Relaxed structures: Fm-3m Rh(111) on P-1 In4Sn3O12(001)

12 cells of Rh(111) on 2 of In4Sn3O12(001), with [01-1] along [110]; the film is strained by +2.3% and −0.1% in the plane and −0.4% along its normal. The learned potential PET-MAD placed the film on the substrate, for up to three pairs of terminations. DFT then relaxed up to 6 Å on each side of the interface, with the rest of the substrate held and the rest of the film rigid, and the same atoms of each slab alone.

The strained slab of Fm-3m Rh(111) alone (Rh72), relaxed in r2SCAN+rVV10:
72
Lattice="5.1666 6.1835 0 -7.1886 6.1835 0 0 0 24" pbc="T T F"
Rh 0.31 2.834 6.624
Rh -2.347 3.35 6.624
Rh 2.033 4.896 6.624
Rh -0.625 5.41 6.624
Rh -3.284 5.926 6.624
Rh -5.941 6.441 6.624
Rh 3.755 6.956 6.624
Rh 1.097 7.472 6.624
Rh -1.561 7.987 6.624
Rh -4.219 8.502 6.624
Rh 0.161 10.048 6.624
Rh -2.498 10.564 6.624
Rh 0.065 1.285 8.75
Rh 1.787 3.346 8.75
Rh -0.871 3.861 8.75
Rh -3.529 4.376 8.75
Rh 3.509 5.407 8.75
Rh 0.851 5.922 8.75
Rh -1.807 6.438 8.75
Rh -4.465 6.953 8.75
Rh 2.573 7.983 8.75
Rh -0.085 8.499 8.75
Rh -2.743 9.014 8.75
Rh -1.021 11.075 8.75
Rh -1.118 2.314 10.913
Rh 0.604 4.375 10.913
Rh -2.054 4.891 10.913
Rh -4.712 5.406 10.913
Rh 2.326 6.437 10.913
Rh -0.332 6.952 10.913
Rh -2.99 7.467 10.913
Rh -5.649 7.982 10.913
Rh 1.39 9.013 10.913
Rh -1.268 9.528 10.913
Rh -3.926 10.044 10.913
Rh -2.204 12.105 10.913
Rh 0.351 2.831 13.096
Rh -2.307 3.346 13.096
Rh 2.073 4.892 13.096
Rh -0.585 5.407 13.096
Rh -3.243 5.922 13.096
Rh -5.902 6.438 13.096
Rh 3.795 6.953 13.096
Rh 1.137 7.468 13.096
Rh -1.521 7.983 13.096
Rh -4.179 8.499 13.096
Rh 0.201 10.045 13.096
Rh -2.457 10.56 13.096
Rh 0.104 1.288 15.251
Rh 1.826 3.349 15.251
Rh -0.832 3.864 15.251
Rh -3.49 4.38 15.251
Rh 3.548 5.41 15.251
Rh 0.89 5.925 15.251
Rh -1.768 6.441 15.251
Rh -4.426 6.956 15.251
Rh 2.612 7.987 15.251
Rh -0.046 8.502 15.251
Rh -2.704 9.017 15.251
Rh -0.982 11.078 15.251
Rh -1.084 2.317 17.372
Rh 0.638 4.379 17.372
Rh -2.02 4.894 17.372
Rh -4.678 5.409 17.372
Rh 2.361 6.44 17.372
Rh -0.298 6.955 17.372
Rh -2.956 7.47 17.372
Rh -5.614 7.986 17.372
Rh 1.425 9.016 17.372
Rh -1.234 9.531 17.372
Rh -3.892 10.047 17.372
Rh -2.17 12.108 17.372

The interface (In32O96Rh72Sn24), relaxed in r2SCAN+rVV10:
224
Lattice="5.1666 6.1835 0 -7.1886 6.1835 0 0 0 50.4" pbc="T T F"
O -6.968 6.441 7.261
O -0.79 6.442 7.261
O -4.301 7.819 7.392
O 1.877 7.819 7.392
Sn -2.446 7.242 7.795
Sn 3.732 7.242 7.795
O -1.175 3.173 7.992
O -2.186 9.357 7.992
In -3.239 3.551 8.3
In 2.939 3.552 8.3
O -3.585 5.561 8.602
O 2.593 5.561 8.602
In -5.605 6.718 8.835
In 0.573 6.718 8.835
O 1.408 2.676 9.393
O 0.397 8.859 9.393
O -0.877 1.22 9.763
O -1.887 7.404 9.763
Sn -0.455 3.22 9.924
Sn -1.466 9.403 9.924
O -0.201 5.202 10.162
O -1.212 11.386 10.162
O -2.459 3.621 10.483
O -3.47 9.805 10.483
In -2.764 5.779 10.742
In 3.414 5.779 10.742
O -4.552 6.997 10.931
O 1.626 6.997 10.931
O 0.324 3.021 11.814
Sn -4.796 8.829 11.802
Sn 1.382 8.829 11.802
O -0.687 9.204 11.814
In -5.782 5.579 12.243
In 0.395 5.579 12.243
O -3.869 4.69 12.456
O 2.308 4.69 12.456
O -1.661 6.209 12.46
O 4.517 6.209 12.46
O -2.318 2.848 13.357
O -5.538 7.512 13.353
O 0.64 7.512 13.353
O -3.329 9.031 13.357
In -0.429 1.951 13.534
In -1.44 8.135 13.534
Sn -2.413 4.865 14.016
Sn 3.765 4.865 14.016
O -0.325 4.611 14.069
O -1.336 10.794 14.069
O -2.722 6.713 14.822
O 3.455 6.713 14.822
In -4.565 7.953 15.141
In 1.612 7.953 15.141
O -3.75 3.975 15.331
O 2.428 3.975 15.331
O 0.267 2.336 15.577
O -0.744 8.519 15.577
Sn 0.493 4.346 15.955
Sn -0.518 10.529 15.955
O -5.316 6.324 16.395
O 0.862 6.324 16.395
O -1.417 4.826 16.465
O -2.428 11.009 16.465
In -0.678 0.782 16.73
In -1.689 6.966 16.73
O -3.55 8.162 17.042
O 2.628 8.162 17.042
In -2.761 3.92 17.812
In -3.773 10.104 17.812
O 1.243 4.09 17.876
O 0.232 10.274 17.876
Sn -4.705 6.848 18.321
Sn 1.473 6.848 18.321
O 0.477 1.328 18.424
O -0.534 7.511 18.424
O -2.873 6 18.469
O 3.305 6 18.469
O -1.232 3.953 19.421
O -2.243 10.136 19.421
O -4.581 8.625 19.467
O 1.596 8.625 19.467
Sn 0.6 3.104 19.569
Sn -0.411 9.287 19.569
O -5.347 5.862 20.015
O 0.83 5.862 20.015
In -1.343 6.032 20.078
In 4.834 6.032 20.078
O -0.555 1.79 20.849
O -1.566 7.974 20.849
In -2.416 2.986 21.161
In -3.427 9.17 21.161
O -2.688 5.126 21.426
O 3.49 5.126 21.426
O 1.211 3.628 21.495
O 0.2 9.812 21.495
Sn -4.597 5.607 21.935
Sn 1.58 5.607 21.935
O -4.371 7.616 22.314
O 1.806 7.616 22.314
O -6.532 5.978 22.56
O -0.355 5.978 22.56
In 0.461 1.999 22.749
In -0.55 8.183 22.749
O -1.382 3.239 23.068
O -2.393 9.423 23.068
O -3.78 5.342 23.821
O 2.398 5.342 23.821
Sn -1.692 5.087 23.874
Sn -2.703 11.271 23.874
In -3.676 8.001 24.357
In 2.502 8.001 24.357
O -0.776 0.921 24.534
O 1.433 2.44 24.538
O -1.787 7.104 24.534
O 0.422 8.623 24.538
O -2.456 3.761 25.414
O -0.243 5.264 25.436
O -3.445 9.915 25.409
O -1.238 11.432 25.436
In -4.52 4.366 25.635
In 1.661 4.367 25.583
Sn 0.72 1.099 26.116
O -4.381 6.997 26.149
Sn -0.35 7.296 26.073
O 1.709 7.062 26.178
O 0.424 2.962 26.901
O -0.643 9.09 26.963
In -1.416 4.221 27.135
In -2.451 10.415 27.162
O 4.462 6.417 27.291
O -1.667 6.402 27.452
O 2.404 4.8 27.563
O -3.929 4.726 27.702
Sn 2.607 6.768 28.045
Sn -3.624 6.702 28.105
O -2.38 2.659 28.303
O -5.555 7.194 28.449
O -3.391 8.761 28.442
O 0.758 7.163 28.715
In 1.577 3.269 28.755
In 0.433 9.307 28.884
O -0.44 4.376 29.02
O -1.52 10.66 29.081
In -0.768 6.281 29.86
O 3.652 6.968 29.938
O -2.931 6.171 30
In -6.612 6.36 30.04
Sn -1.39 2.86 30.071
O 2.616 4.414 30.274
O -1.047 8.36 30.256
Sn -2.777 9.49 30.258
O 0.591 2.399 30.414
O 1.469 9.199 30.959
Rh 2.27 4.903 32.243
Rh -3.048 6.086 32.164
Rh 3.93 6.972 32.345
Rh 0.569 2.869 32.409
Rh -2.124 3.482 32.362
Rh -0.386 5.498 32.416
Rh 1.326 7.543 32.356
Rh -1.288 8.085 32.363
Rh 0.374 10.198 32.395
Rh -5.651 6.488 32.49
Rh -4.002 8.549 32.454
Rh -2.22 10.695 32.485
Rh 0.272 1.348 34.532
Rh 1.999 3.452 34.537
Rh -0.661 3.929 34.505
Rh 3.713 5.492 34.549
Rh 1.1 6.014 34.469
Rh -1.588 6.534 34.481
Rh 2.804 8.06 34.54
Rh -3.296 4.504 34.551
Rh -4.2 7.025 34.565
Rh 0.154 8.581 34.559
Rh -2.503 9.084 34.552
Rh -0.75 11.136 34.588
Rh -0.895 2.391 36.701
Rh 0.832 4.453 36.708
Rh -1.819 4.976 36.7
Rh -4.48 5.498 36.74
Rh 2.542 6.514 36.703
Rh -0.101 7.029 36.703
Rh -2.747 7.545 36.718
Rh -5.43 8.07 36.7
Rh 1.627 9.093 36.71
Rh -1.031 9.604 36.715
Rh -3.7 10.128 36.716
Rh -1.989 12.198 36.725
Rh 0.581 2.913 38.893
Rh -2.077 3.428 38.893
Rh 2.304 4.974 38.893
Rh -0.355 5.489 38.893
Rh -3.013 6.005 38.893
Rh -5.671 6.52 38.893
Rh 4.026 7.035 38.893
Rh 1.368 7.551 38.893
Rh -1.291 8.066 38.893
Rh -3.949 8.581 38.893
Rh 0.432 10.127 38.893
Rh -2.227 10.642 38.893
Rh 0.334 1.37 41.048
Rh 2.057 3.431 41.048
Rh -0.602 3.947 41.048
Rh -3.26 4.462 41.048
Rh 3.779 5.493 41.048
Rh 1.12 6.008 41.048
Rh -1.538 6.523 41.048
Rh -4.196 7.038 41.048
Rh 2.843 8.069 41.048
Rh 0.184 8.584 41.048
Rh -2.474 9.1 41.048
Rh -0.752 11.161 41.048
Rh -0.853 2.4 43.169
Rh 0.869 4.461 43.169
Rh -1.789 4.976 43.169
Rh -4.448 5.492 43.169
Rh 2.591 6.522 43.169
Rh -0.067 7.037 43.169
Rh -2.725 7.553 43.169
Rh -5.384 8.068 43.169
Rh 1.655 9.099 43.169
Rh -1.003 9.614 43.169
Rh -3.662 10.129 43.169
Rh -1.939 12.19 43.169

The interface (In32O96Rh72Sn24), relaxed in r2SCAN+rVV10:
224
Lattice="5.1666 6.1835 0 -7.1886 6.1835 0 0 0 50.4" pbc="T T F"
O -3.081 6.325 6.905
O 3.097 6.325 6.905
Sn -1.984 1.909 7.651
Sn -2.995 8.092 7.651
O -4.879 8.782 7.679
O 1.298 8.782 7.679
O -1.381 3.777 7.8
O -2.392 9.961 7.8
In -3.779 4.721 8.082
In 2.399 4.721 8.082
O -5.621 5.727 8.46
O 0.556 5.727 8.46
In -5.889 7.658 9.245
In 0.289 7.658 9.245
O -0.847 1.602 9.286
O -1.858 7.786 9.286
Sn -0.599 4.452 9.642
Sn -1.61 10.636 9.642
O -2.618 5.099 9.81
O 3.56 5.099 9.81
O 1.194 3.542 9.905
O 0.183 9.726 9.905
O -4.294 7.723 10.762
O 1.884 7.723 10.762
O -6.665 6.222 10.871
O -0.487 6.222 10.871
Sn -2.489 6.831 10.998
Sn 3.688 6.831 10.998
O -1.264 3.483 11.396
O -2.275 9.666 11.396
In -3.429 3.615 11.451
In 2.749 3.615 11.451
O -3.661 5.556 12.245
O 2.516 5.557 12.245
In -5.51 6.755 12.55
In 0.668 6.755 12.55
O 1.407 2.712 12.816
O 0.396 8.895 12.816
O -0.872 1.214 12.885
O -1.883 7.397 12.885
Sn -0.503 3.192 13.325
Sn -1.514 9.376 13.325
O -0.277 5.202 13.703
O -1.288 11.385 13.703
O -2.438 3.563 13.95
O -3.449 9.746 13.95
In -2.633 5.768 14.139
In 3.544 5.768 14.139
O -4.476 7.008 14.458
O 1.701 7.008 14.458
O 0.315 2.927 15.211
O -0.696 9.111 15.211
Sn -4.785 8.856 15.264
Sn 1.392 8.856 15.264
In -5.759 5.586 15.746
In 0.419 5.586 15.746
O -3.869 4.69 15.923
O 2.308 4.69 15.923
O -1.661 6.209 15.927
O 4.517 6.209 15.927
O -2.318 2.848 16.825
O -5.538 7.512 16.82
O 0.64 7.512 16.82
O -3.329 9.031 16.825
In -0.429 1.951 17.002
In -1.44 8.135 17.002
O -0.325 4.611 17.537
Sn -2.413 4.865 17.484
Sn 3.765 4.865 17.484
O -1.336 10.794 17.537
O -2.722 6.713 18.29
O 3.455 6.713 18.29
In -4.565 7.953 18.609
In 1.612 7.953 18.609
O -3.75 3.975 18.798
O 2.428 3.975 18.798
O 0.267 2.336 19.045
O -0.744 8.519 19.045
Sn 0.493 4.346 19.423
Sn -0.518 10.529 19.423
O -1.417 4.826 19.932
O -5.316 6.324 19.863
O 0.862 6.324 19.863
O -2.428 11.009 19.932
In -0.678 0.782 20.198
In -1.689 6.966 20.198
O -3.55 8.162 20.51
O 2.628 8.162 20.51
In -2.761 3.92 21.28
O 1.243 4.09 21.343
In -3.773 10.104 21.28
O 0.232 10.274 21.343
Sn -4.705 6.848 21.789
Sn 1.473 6.848 21.789
O 0.477 1.328 21.891
O -2.873 6 21.937
O 3.305 6 21.937
O -0.534 7.511 21.891
O -1.232 3.953 22.889
O -4.581 8.625 22.935
O 1.596 8.625 22.935
O -2.243 10.136 22.889
Sn 0.6 3.104 23.037
Sn -0.411 9.287 23.037
O -5.347 5.862 23.483
O 0.83 5.862 23.483
In -1.343 6.032 23.546
In 4.834 6.032 23.546
O -0.555 1.79 24.316
O -1.566 7.974 24.316
In -2.416 2.986 24.628
In -3.427 9.17 24.628
O -2.688 5.126 24.894
O 3.49 5.126 24.894
O 1.211 3.628 24.963
O 0.2 9.812 24.963
Sn -4.591 5.623 25.385
Sn 1.562 5.604 25.398
O -4.389 7.624 25.8
O 1.824 7.599 25.783
O -6.538 5.971 25.983
O -0.359 6.015 26.102
In 0.465 2.004 26.209
In -0.567 8.211 26.21
O -1.396 3.242 26.56
O -2.438 9.362 26.566
O 2.372 5.218 27.233
O -3.729 5.38 27.244
Sn -2.763 11.25 27.227
Sn -1.686 5.084 27.378
In 2.474 7.975 27.841
In -3.726 7.934 27.917
O -0.806 0.886 27.967
O 1.393 2.453 28.016
O 0.411 8.695 27.963
O -1.793 7.101 28.189
O -1.368 11.294 28.744
O -2.558 3.721 28.923
O -0.362 5.144 29.005
O -3.601 9.871 28.992
In -4.519 4.545 29.056
In 1.634 4.474 29.135
Sn 0.701 1.057 29.453
O 1.729 6.75 29.471
Sn -0.179 7.375 29.497
O -4.534 6.702 29.565
O -0.259 9.309 30.432
O 0.524 2.84 30.47
In -2.246 10.266 30.503
In -1.354 3.904 30.586
O 4.923 6.294 30.999
O -0.679 6.764 31.377
Rh 0.16 2.613 32.708
Rh -6.201 6.201 32.744
Rh 3.552 6.721 32.7
Rh -0.065 9.769 32.659
Rh -2.617 3.078 32.776
Rh 1.841 4.653 32.782
Rh -0.847 5.182 32.783
Rh -3.567 5.654 32.756
Rh 0.905 7.206 32.755
Rh -1.863 7.75 32.763
Rh -4.439 8.224 32.795
Rh -2.787 10.248 32.947
Rh 2.345 7.702 34.848
Rh -0.181 1.056 34.907
Rh 1.565 3.099 34.916
Rh -1.101 3.623 34.853
Rh -3.796 4.116 34.88
Rh 0.619 5.663 34.936
Rh -4.742 6.661 34.875
Rh -0.322 8.229 34.927
Rh -2.979 8.674 34.948
Rh -1.237 10.796 34.917
Rh 3.26 5.193 34.953
Rh -2.071 6.17 34.953
Rh -1.349 2.054 37.079
Rh 3.019 3.616 37.099
Rh 0.366 4.115 37.066
Rh -2.292 4.613 37.076
Rh -4.95 5.147 37.08
Rh 2.083 6.196 37.098
Rh -0.568 6.688 37.082
Rh -3.235 7.195 37.109
Rh -5.885 7.731 37.063
Rh 1.155 8.759 37.069
Rh -1.509 9.259 37.072
Rh -2.439 11.851 37.077
Rh 0.114 2.571 39.265
Rh -2.545 3.086 39.265
Rh 1.836 4.632 39.265
Rh -0.823 5.147 39.265
Rh -3.481 5.662 39.265
Rh -6.139 6.178 39.265
Rh 3.558 6.693 39.265
Rh 0.9 7.208 39.265
Rh -1.759 7.724 39.265
Rh -4.417 8.239 39.265
Rh -0.036 9.785 39.265
Rh -2.695 10.3 39.265
Rh -0.134 1.028 41.419
Rh 1.589 3.089 41.419
Rh -1.07 3.604 41.419
Rh -3.728 4.12 41.419
Rh 3.311 5.15 41.419
Rh 0.653 5.666 41.419
Rh -2.006 6.181 41.419
Rh -4.664 6.696 41.419
Rh 2.375 7.727 41.419
Rh -0.284 8.242 41.419
Rh -2.942 8.757 41.419
Rh -1.22 10.819 41.419
Rh -1.321 2.058 43.541
Rh 0.401 4.119 43.541
Rh -2.257 4.634 43.541
Rh -4.915 5.149 43.541
Rh 2.123 6.18 43.541
Rh -0.535 6.695 43.541
Rh -3.193 7.211 43.541
Rh -5.852 7.726 43.541
Rh 1.187 8.756 43.541
Rh -1.471 9.272 43.541
Rh -4.129 9.787 43.541
Rh -2.407 11.848 43.541
